Relaxed point defects in Cs3W2Si2N8 (P-4m2)

Each is one defect in a periodic cell, named by the atoms that it adds and removes. Nearby atoms may have rearranged, and its site needn't be the most stable one. Unless it was free, the lattice is the bulk crystal's, which may come from another functional.

One interstitial He atom (Cs12HeN32Si8W8, net moment 3.4 μB), relaxed in r2SCAN with the lattice free:
61
Lattice="0 -11.6259 0 -5.8127 -5.8129 8.2916 -23.2508 0 16.5832" pbc="T T T"
N -5.793 -10.24 5.099
N -5.793 -7.206 5.099
N -5.792 -4.427 5.1
N -5.792 -1.393 5.1
W -5.792 -8.723 6.145
W -5.791 -2.91 6.145
N -10.11 -8.723 7.247
N -7.289 -8.723 7.245
N -10.108 -2.91 7.246
N -7.286 -2.91 7.247
Cs -5.792 -11.629 8.235
Si -8.699 -8.723 8.234
Cs -5.792 -5.817 8.234
Si -8.697 -2.91 8.235
N -8.697 -13.125 9.223
N -8.699 -10.133 9.223
N -8.699 -7.312 9.223
N -8.697 -4.321 9.223
W -8.698 -11.629 10.324
W -8.698 -5.817 10.324
Cs -11.603 -14.536 10.536
Cs -11.605 -8.723 10.536
N -12.994 -11.628 11.368
N -10.215 -11.63 11.369
N -12.994 -5.818 11.368
N -10.215 -5.816 11.369
Si -11.605 -11.629 12.38
Si -11.605 -5.817 12.38
He -14.503 -2.91 12.384
N -17.416 -10.24 13.392
N -17.416 -7.206 13.392
N -17.418 -4.427 13.391
N -17.418 -1.393 13.391
Cs -14.511 -11.627 14.225
Cs -14.511 -5.819 14.225
W -17.416 -8.723 14.437
W -17.418 -2.91 14.437
N -21.733 -8.723 15.537
N -18.912 -8.723 15.538
N -21.735 -2.91 15.537
N -18.914 -2.91 15.537
Cs -17.417 -11.63 16.526
Si -20.323 -8.723 16.526
Cs -17.417 -5.816 16.526
Si -20.325 -2.91 16.525
N -20.325 -13.126 17.514
N -20.323 -10.134 17.514
N -20.323 -7.312 17.514
N -20.325 -4.32 17.514
W -20.324 -11.63 18.614
W -20.324 -5.816 18.614
Cs -23.23 -14.536 18.828
Cs -23.231 -8.723 18.828
N -24.619 -11.63 19.661
N -21.84 -11.629 19.661
N -24.619 -5.816 19.661
N -21.84 -5.817 19.661
Si -23.23 -11.63 20.672
Si -23.23 -5.816 20.672
Cs -26.136 -11.63 22.516
Cs -26.136 -5.816 22.516
